Relaxed surfaces of LiTaNb2N4 (Pmma)

Miller indices refer to the conventional cell with roughly a = 10.4 Å, b = 3.0 Å, c = 5.2 Å. A slab's termination, or an adsorbate's site, needn't be the most stable one. Unless it was free, the lattice is the bulk crystal's, which may come from another functional.

A (201) slab (12 Li, 48 N, 24 Nb and 12 Ta atoms), relaxed in r2SCAN:
96
Lattice="6.0574 0 0 0 14.6117 0 0 0 25.8587" pbc="T T F"
Li 0 6.761 7.348
Li 0 14.591 7.571
N 1.468 5.486 7.65
N 4.59 5.486 7.65
N 0 2.122 7.915
N 3.029 2.232 7.943
Nb 0 4.183 8.14
Nb 3.029 4.3 8.09
N 3.029 10.569 8.892
Nb 1.493 12.157 8.862
Nb 4.564 12.157 8.862
N 1.495 14.298 8.94
N 4.563 14.298 8.94
N 0 10.572 8.958
Ta 1.54 1.738 9.193
Ta 4.517 1.738 9.193
N 0 7.68 9.365
N 3.029 7.672 9.441
Ta 1.532 9.192 9.417
Ta 4.525 9.192 9.417
N 1.512 3.863 9.608
N 4.546 3.863 9.608
Nb 1.516 6.021 9.804
Nb 4.541 6.021 9.804
Nb 0 14 10.525
Nb 3.029 14.006 10.497
N 0 1.536 10.772
N 3.029 1.542 10.773
N 1.514 12.445 10.864
N 4.543 12.445 10.864
Li 0 3.592 11.079
Li 3.029 3.603 11.074
Li 0 10.987 11.146
Li 3.029 11.002 11.146
N 1.514 9.433 11.325
N 4.543 9.433 11.325
N 0 5.718 11.428
N 3.029 5.718 11.43
Nb 0 7.873 11.658
Nb 3.029 7.874 11.673
Nb 1.514 1.234 12.365
Nb 4.543 1.234 12.365
N 1.519 3.383 12.677
N 4.539 3.383 12.677
N 0 14.25 12.695
N 3.029 14.247 12.682
Ta 1.514 5.455 12.929
Ta 4.543 5.455 12.929
Ta 1.514 12.761 12.929
Ta 4.543 12.761 12.929
N 1.51 7.528 13.182
N 4.548 7.528 13.182
N 0 11.276 13.176
N 3.029 11.273 13.163
Nb 1.514 9.676 13.494
Nb 4.543 9.676 13.494
Nb 0 3.037 14.186
Nb 3.029 3.038 14.201
N 0 5.193 14.429
N 3.029 5.193 14.431
N 1.515 1.477 14.534
N 4.543 1.477 14.534
Li 0 14.521 14.713
Li 3.029 14.536 14.712
Li 0 7.308 14.784
Li 3.029 7.318 14.78
N 1.515 13.077 14.995
N 4.543 13.077 14.995
N 0 9.368 15.085
N 3.029 9.375 15.087
Nb 3.029 11.522 15.334
Nb 0 11.517 15.362
Nb 1.512 4.89 16.055
Nb 4.545 4.89 16.055
N 1.517 7.048 16.251
N 4.54 7.048 16.251
Ta 1.496 1.719 16.442
Ta 4.561 1.719 16.442
N 0 3.239 16.417
N 3.029 3.231 16.494
Ta 1.489 9.173 16.665
Ta 4.569 9.173 16.665
N 3.029 0.338 16.9
N 1.534 11.224 16.919
N 4.523 11.224 16.919
N 0 0.342 16.967
Nb 1.535 13.365 16.996
Nb 4.522 13.365 16.996
Nb 3.029 6.728 17.719
Nb 0 6.611 17.769
N 0 8.679 17.916
N 3.029 8.789 17.944
N 1.561 5.425 18.208
N 4.496 5.425 18.208
Li 3.029 10.932 18.288
Li 3.029 4.15 18.511

A (201) slab (6 Li, 24 N, 12 Nb and 6 Ta atoms), relaxed in r2SCAN with the first 20 atoms held:
48
Lattice="3.0287 0 0 0 14.6117 0 0 0 25.6185" pbc="T T F"
N 0 1.573 10.752
N 1.514 12.486 10.863
Li 0 3.637 11.103
Li 0 10.943 11.103
N 1.514 9.4 11.343
N 0 5.701 11.454
Nb 0 7.886 11.702
Nb 1.514 1.243 12.368
N 1.514 3.39 12.645
N 0 14.238 12.69
Ta 1.514 5.455 12.929
Ta 1.514 12.761 12.929
N 1.514 7.521 13.214
N 0 11.285 13.169
Nb 1.514 9.668 13.491
Nb 0 3.025 14.157
N 0 5.21 14.405
N 1.514 1.511 14.516
Li 0 7.274 14.756
Li 0 14.58 14.756
Li 0 6.819 7.444
N 1.514 5.578 7.648
Li 0 14.593 7.605
N 0 2.139 7.906
Nb 0 4.229 8.119
Nb 1.514 12.147 8.85
N 0 10.562 8.942
N 1.514 14.32 8.915
Ta 1.514 1.775 9.218
N 0 7.665 9.421
Ta 1.514 9.188 9.417
N 1.514 3.879 9.585
Nb 1.514 6.014 9.829
Nb 0 14.022 10.498
N 1.514 13.1 14.98
N 0 9.395 15.095
Nb 0 11.534 15.337
Nb 1.514 4.89 16.053
N 1.514 7.058 16.238
Ta 1.514 1.751 16.436
N 0 3.236 16.404
Ta 1.514 9.164 16.719
N 0 0.352 16.914
N 1.514 11.255 16.87
Nb 1.514 13.337 16.98
Nb 0 6.63 17.753
N 0 8.706 17.928
N 1.514 5.428 18.15

A (011) slab (8 Li, 32 N, 16 Nb and 8 Ta atoms), relaxed in r2SCAN:
64
Lattice="5.9786 0 0 0 10.3546 0 0 0 26.2012" pbc="T T F"
Nb 1.452 2.589 7.626
Nb 4.458 2.589 7.708
N 0.01 1.248 8.325
N 2.935 1.248 8.348
N 0.01 3.929 8.325
N 2.935 3.93 8.348
Li 4.42 5.196 9.177
Li 4.42 10.335 9.177
Ta 1.527 0.067 9.334
Ta 1.527 5.11 9.334
N 2.861 6.426 9.972
N 5.938 6.371 10.043
N 2.861 9.106 9.972
N 5.938 9.16 10.043
Nb 5.915 2.589 10.104
Nb 3 2.589 10.151
Nb 1.409 7.766 10.832
Nb 4.365 7.766 10.765
N 1.449 1.229 10.954
N 4.464 1.273 11.001
N 1.449 3.948 10.954
N 4.464 3.904 11.001
Li 2.897 5.183 11.834
Ta 5.846 5.204 11.811
Li 2.897 10.349 11.834
Ta 5.846 10.328 11.811
N 4.35 6.419 12.598
N 1.352 6.454 12.586
N 1.352 9.078 12.586
N 4.35 9.113 12.598
Nb 4.41 2.589 12.74
Nb 1.46 2.589 12.786
Nb 2.826 7.766 13.415
Nb 5.854 7.766 13.462
N 5.914 1.242 13.604
N 2.934 1.277 13.615
N 2.934 3.9 13.615
N 5.914 3.936 13.604
Li 1.389 0.006 14.367
Ta 4.418 0.026 14.39
Li 1.389 5.172 14.367
Ta 4.418 5.151 14.39
N 2.837 6.407 15.248
N 5.8 6.45 15.2
N 2.837 9.125 15.248
N 5.8 9.082 15.2
Nb 2.877 2.589 15.369
Nb 5.899 2.589 15.436
Nb 1.286 7.766 16.05
Nb 4.35 7.766 16.097
N 1.424 1.249 16.229
N 4.327 1.194 16.158
N 1.424 3.928 16.229
N 4.327 3.983 16.158
Ta 2.759 5.245 16.867
Ta 2.759 10.287 16.867
Li 5.844 0.019 17.024
Li 5.844 5.158 17.024
N 1.351 6.425 17.853
N 4.276 6.426 17.876
N 1.351 9.107 17.853
N 4.276 9.106 17.876
Nb 5.806 7.766 18.493
Nb 2.834 7.766 18.575

A (101) slab (6 Li, 24 N, 12 Nb and 6 Ta atoms), relaxed in r2SCAN with the first 16 atoms held:
48
Lattice="3.0287 0 0 0 11.5667 0 0 0 28.2026" pbc="T T F"
Nb 1.514 7.265 12.065
N 0 8.901 12.269
Li 0 4.594 12.509
Ta 1.514 10.378 12.509
N 0 0.288 12.748
Nb 1.514 1.924 12.953
N 0 6.442 13.494
N 1.514 3.873 13.894
Nb 0 8.437 14.418
N 1.514 9.986 14.556
Ta 1.514 5.743 14.816
Li 0 11.526 14.816
N 1.514 1.5 15.075
Nb 0 3.049 15.213
N 1.514 7.613 15.738
N 0 5.044 16.138
Nb 1.514 5.074 7.545
N 0 6.634 7.563
Li 0 2.117 7.956
Ta 1.514 8.079 8.038
N 0 9.533 8.009
Nb 1.514 11.096 8.433
N 0 4.131 8.77
N 1.514 1.537 9.165
Nb 0 6.122 9.791
N 1.514 7.714 9.93
Ta 1.514 3.381 10.148
Li 0 9.264 10.246
N 1.514 10.74 10.431
Nb 0 0.756 10.584
N 1.514 5.31 11.066
N 0 2.739 11.496
Nb 1.514 9.569 16.715
N 0 11.184 16.938
Ta 1.514 1.081 17.219
Li 0 6.93 17.177
N 0 2.583 17.361
Nb 1.514 4.208 17.537
N 0 8.793 18.147
N 1.514 6.139 18.469
N 1.514 0.716 19.149
Nb 0 10.715 19.159
Li 0 2.261 19.629
Ta 1.514 8.002 19.612
Nb 0 5.279 19.742
N 1.514 3.937 19.755
N 1.514 9.863 20.252
N 0 7.142 20.595

A (211) slab (10 Li, 40 N, 20 Nb and 10 Ta atoms), relaxed in r2SCAN:
80
Lattice="5.9786 0 0 -2.91 11.5972 0 0 0 26.8643" pbc="T T F"
N 1.501 1.955 7.495
N 1.385 5.328 7.928
Nb 2.905 0.727 8.506
Nb 0.025 0.754 8.461
N 1.59 10.774 8.498
N -1.494 10.769 8.611
Ta 1.45 3.573 8.71
Li -0.001 9.275 8.678
N -1.596 7.718 8.785
Ta 3.044 9.251 8.894
Li 4.373 3.438 9.024
N 1.513 7.862 8.997
Nb 2.899 6.206 9.125
Nb -0.065 6.257 9.158
N 4.453 1.542 9.735
N 1.458 1.508 9.929
N -0.058 4.12 10.041
N 2.865 4.191 10.028
Nb 1.492 11.16 10.708
Nb -1.441 11.136 10.795
N 2.976 9.539 10.852
N 0.017 9.567 10.929
Ta -0.044 2.244 11.081
Li 2.899 2.27 11.138
Ta 1.375 8.051 11.089
N 2.875 6.552 11.214
Li -1.575 8.038 11.157
N -0.112 6.587 11.308
Nb 4.347 4.987 11.421
Nb 1.398 4.966 11.459
N 2.946 0.328 12.131
N 5.877 0.382 12.129
N 1.344 3.026 12.42
N 4.371 2.97 12.407
Nb -0.029 9.974 13.073
Nb 2.998 9.959 13.097
N 1.455 8.367 13.235
N -1.51 8.396 13.264
Li 1.376 1.095 13.432
Ta 4.365 1.095 13.432
Ta -0.079 6.893 13.432
Li 2.91 6.893 13.432
N 1.351 5.39 13.6
N 4.365 5.42 13.629
Nb -0.13 3.813 13.791
Nb 2.822 3.828 13.767
N -1.502 10.76 14.444
N 1.449 10.817 14.458
N 2.853 1.807 14.736
N -0.194 1.862 14.733
Nb -1.556 8.821 15.405
Nb 1.473 8.8 15.444
N -0.046 7.199 15.556
N 2.945 7.234 15.65
Li 1.417 5.748 15.707
Li 2.921 11.517 15.727
Ta 4.445 5.735 15.775
Ta -0.114 11.542 15.783
N -0.176 4.219 15.935
N 2.844 4.248 16.012
Nb 1.283 2.65 16.069
Nb 4.328 2.627 16.157
N 2.955 9.595 16.836
N -0.101 9.667 16.824
N 1.293 0.682 16.935
N 4.277 0.648 17.13
Nb -0.093 7.529 17.706
Nb 2.921 7.581 17.739
Li 1.447 10.349 17.84
N 4.307 5.925 17.867
Ta 2.776 4.536 17.97
N 1.438 6.068 18.079
Li -0.157 4.512 18.187
Ta -1.609 10.214 18.154
N 1.335 3.017 18.253
Nb 2.726 1.436 18.404
Nb -0.154 1.462 18.359
N 4.23 3.013 18.367
N -1.544 8.459 18.936
N 1.251 0.234 19.369

A (111) slab (10 Li, 40 N, 20 Nb and 10 Ta atoms), relaxed in r2SCAN with the first 32 atoms held:
80
Lattice="5.9786 0 0 1.5343 10.6788 0 0 0 28.4658" pbc="T T F"
Nb 1.416 6.468 12.078
Nb 4.361 6.474 12.052
Li 2.91 3.743 12.296
Ta 5.899 3.743 12.296
Nb 1.459 1.012 12.54
Nb 4.404 1.018 12.514
N 7.418 10.153 13.022
N 4.469 10.193 13.056
N 4.38 4.71 13.431
N 1.351 4.762 13.42
Li 2.91 8.763 13.562
Ta 5.899 8.763 13.562
N 2.935 2.085 13.704
N 5.884 2.137 13.693
N 1.351 7.333 14.068
N 4.38 7.374 14.103
Nb 2.826 5.836 14.584
Nb 5.861 5.829 14.61
Li 1.376 3.105 14.828
Ta 4.365 3.105 14.828
Nb 2.869 0.38 15.046
Nb 5.904 0.373 15.072
N 5.884 9.514 15.554
N 2.935 9.555 15.588
N 2.846 4.072 15.963
N 5.795 4.124 15.952
Li 1.376 8.125 16.094
Ta 4.365 8.125 16.094
N 1.401 1.447 16.236
N 4.35 1.499 16.225
N 2.846 6.735 16.635
N 5.795 6.694 16.6
Nb 1.456 2.222 7.587
Nb 4.448 2.204 7.678
N 5.99 0.764 7.949
N 2.939 0.761 7.973
Li 5.948 10.01 8.455
N 2.925 3.358 8.605
N 5.968 3.354 8.58
N 1.408 6.111 8.555
Ta 3.05 10.045 8.65
N 4.394 8.549 8.882
N 1.513 8.738 9.029
Ta 1.474 4.488 9.571
Nb 2.903 7.163 9.557
Nb 5.945 7.252 9.585
Li 4.407 4.337 9.807
Nb 5.918 1.65 9.999
Nb 2.976 1.654 10.046
N 1.439 0.106 10.487
N 4.448 0.153 10.54
N 2.886 5.441 10.833
N 5.917 5.353 10.894
Ta 1.375 9.367 11.033
Li 4.403 9.395 11.119
N 4.461 2.72 11.179
N 1.409 2.759 11.164
N 2.885 7.974 11.513
N 5.862 8.007 11.592
Nb 1.275 5.208 17.07
Nb 4.324 5.199 17.16
Ta 2.847 2.448 17.316
Li 5.833 2.486 17.254
Nb 2.855 10.394 17.632
Nb 5.872 10.443 17.671
N 4.293 8.855 18.045
N 1.424 8.918 18.174
N 1.278 3.489 18.344
N 4.263 3.5 18.545
Ta 2.743 7.447 18.502
Li 5.809 7.517 18.637
N 2.81 0.838 18.835
N 5.855 0.867 18.817
N 1.316 6.089 19.114
N 4.228 6.099 19.241
Ta 1.283 1.941 19.61
Nb 2.698 4.566 19.619
Nb 5.792 4.61 19.567
Li 4.342 1.767 19.658
N 1.224 3.597 20.816

A (301) slab (16 Li, 64 N, 32 Nb and 16 Ta atoms), relaxed in r2SCAN:
128
Lattice="6.0574 0 0 0 18.6107 0 0 0 26.3719" pbc="T T F"
Li 6.056 10.918 7.459
N 1.514 18.529 7.499
N 4.543 18.384 7.643
Ta 1.513 1.843 7.73
Nb 1.512 16.477 7.9
Nb 4.547 16.45 7.892
N 1.475 9.712 7.987
N 4.582 9.715 7.989
N 0.01 14.899 8.26
N 3.02 14.903 8.265
Nb 3.03 8.632 8.645
Nb 0 8.545 8.706
N 0.045 2.2 8.923
N 2.983 2.2 8.922
N 3.03 6.52 8.929
N 6.057 6.486 8.934
Li 3.063 4.342 8.971
Li 6.026 4.343 8.981
Ta 1.525 13.672 9.014
Ta 4.531 13.659 9.026
Nb 3.093 18.579 9.106
Nb 5.994 18.578 9.106
N 3.032 12.189 9.337
N 6.054 12.171 9.268
N 4.544 17.093 9.838
N 1.514 17.169 9.798
Nb 4.541 10.648 10.013
Nb 1.517 10.65 10.011
N 1.518 8.512 10.237
N 4.539 8.514 10.239
Ta 1.524 6.429 10.283
Ta 4.534 6.436 10.288
N 1.516 4.344 10.408
N 4.542 4.341 10.389
Li 0.003 15.785 10.379
Li 3.026 15.79 10.38
Nb 4.543 2.19 10.527
Nb 1.514 2.199 10.625
N 1.512 14.292 10.836
N 4.546 14.287 10.843
N 3.034 0.68 11.205
N 6.052 0.68 11.205
Nb 0 12.824 11.47
Nb 3.029 12.83 11.482
N 0.001 10.668 11.659
N 3.029 10.671 11.661
Li 0.002 8.55 11.766
Li 3.027 8.553 11.762
Ta 1.514 17.91 11.755
Ta 4.543 17.895 11.769
N 0 6.47 11.852
N 3.029 6.47 11.852
Nb 3.036 4.29 11.985
Nb 6.051 4.291 11.986
N 0.006 16.48 12.3
N 3.023 16.479 12.3
N 1.514 2.873 12.648
N 4.543 2.865 12.627
Nb 1.514 14.961 12.914
Nb 4.543 14.959 12.914
N 1.51 12.787 13.03
N 4.547 12.785 13.033
Li 0 1.403 13.186
Li 3.029 1.403 13.186
Ta 1.514 10.707 13.186
Ta 4.543 10.709 13.186
N 1.518 8.631 13.339
N 4.539 8.628 13.342
Nb 1.515 6.457 13.458
Nb 4.543 6.455 13.458
N 4.543 18.543 13.724
N 1.515 18.551 13.745
N 3.035 4.936 14.072
N 6.052 4.937 14.072
Nb 0.007 17.126 14.387
Nb 3.022 17.125 14.386
N 0 14.946 14.519
N 3.029 14.946 14.52
Ta 1.514 3.521 14.603
Ta 4.543 3.506 14.617
Li 3.03 12.866 14.606
Li 6.056 12.863 14.609
N 0 10.745 14.711
N 3.029 10.748 14.712
Nb 0 8.586 14.889
Nb 3.029 8.592 14.902
N 0.005 2.125 15.167
N 3.024 2.126 15.166
N 1.517 7.129 15.529
N 4.541 7.124 15.536
Nb 4.543 0.606 15.747
Nb 1.514 0.615 15.845
Li 3.031 5.631 15.993
Li 6.055 5.626 15.992
N 1.513 17.075 15.982
N 4.544 17.072 15.964
N 1.511 12.902 16.133
N 4.547 12.903 16.135
Ta 1.505 14.98 16.084
Ta 4.553 14.987 16.089
Nb 1.512 10.767 16.359
Nb 4.546 10.765 16.361
N 1.515 4.323 16.534
N 4.543 4.247 16.574
N 0.003 9.227 17.035
N 3.025 9.245 17.104
Nb 0.064 2.837 17.266
Nb 2.965 2.837 17.266
Ta 1.502 7.757 17.346
N 3.073 0.605 17.449
N 6.012 0.605 17.45
Ta 4.554 7.744 17.358
N 0.001 14.896 17.443
N 3.028 14.93 17.438
Li 0.034 17.074 17.401
Li 2.997 17.073 17.391
Nb 0.001 12.784 17.727
Nb 3.029 12.871 17.666
N 3.039 6.517 18.112
N 6.049 6.513 18.107
N 1.554 11.7 18.383
N 4.504 11.704 18.385
Nb 4.541 4.939 18.471
Nb 1.518 4.966 18.48
Ta 4.542 0.962 18.642
N 1.514 3.032 18.729
N 4.543 2.887 18.872
Li 3.027 10.498 18.913
